Relaxed surfaces of CsSbTeO6 (P312)

Miller indices refer to the conventional cell with roughly a = 5.3 Å, c = 6.8 Å. A slab's termination, or an adsorbate's site, needn't be the most stable one. Unless it was free, the lattice is the bulk crystal's, which may come from another functional.

A (0001) slab (4 Cs, 24 O, 4 Sb and 4 Te atoms), relaxed in r2SCAN:
36
Lattice="5.2615 0 0 0 9.1132 0 0 0 30.0681" pbc="T T F"
Cs 5.248 9.101 8.527
O 3.202 0.03 10.496
O 1.043 1.717 10.516
O 3.625 2.743 10.478
O 0.62 4.604 10.513
O 3.689 6.331 10.492
O 0.977 7.363 10.532
Te 2.638 1.529 11.617
Sb 5.259 3.052 11.59
Te 5.254 6.066 11.605
Sb 2.633 7.581 11.632
O 2.051 0.043 12.723
O 4.223 1.746 12.713
O 1.647 2.789 12.703
O 4.639 4.591 12.709
O 1.573 6.292 12.721
O 4.28 7.328 12.731
Cs 0.001 0.001 15.035
Cs 2.629 4.557 15.033
O 1.058 1.735 17.347
O 3.612 2.771 17.337
O 0.58 4.599 17.346
O 3.253 0.034 17.359
O 3.669 6.303 17.356
O 0.984 7.345 17.365
Sb 5.259 3.025 18.436
Te 2.638 1.51 18.463
Te 5.255 6.086 18.451
Sb 2.634 7.609 18.478
O 1.654 2.806 19.536
O 2.011 0.047 19.555
O 4.203 1.774 19.576
O 4.69 4.586 19.573
O 1.588 6.274 19.552
O 4.267 7.3 19.59
Cs 2.644 4.544 21.542

A (0001) slab (2 Cs, 12 O, 2 Sb and 2 Te atoms), relaxed in r2SCAN with the first 6 atoms held:
18
Lattice="5.2615 0 0 -2.6307 4.5566 0 0 0 27.7514" pbc="T T F"
Cs 0 0 12.717
O 3.231 0.038 15.034
O 1.048 1.74 15.034
O 3.613 2.779 15.034
Te 2.631 1.519 16.139
Sb 0 3.038 16.139
O 3.289 0.046 8.521
O 1.026 1.685 8.521
O 3.577 2.826 8.521
Sb 0 3.038 9.541
Te 2.631 1.519 9.566
O 2.075 0.032 10.715
O 4.197 1.781 10.715
O 1.621 2.744 10.715
O 2.076 0.032 17.302
O 4.195 1.782 17.302
O 1.621 2.742 17.302
Cs 0 0 19.221
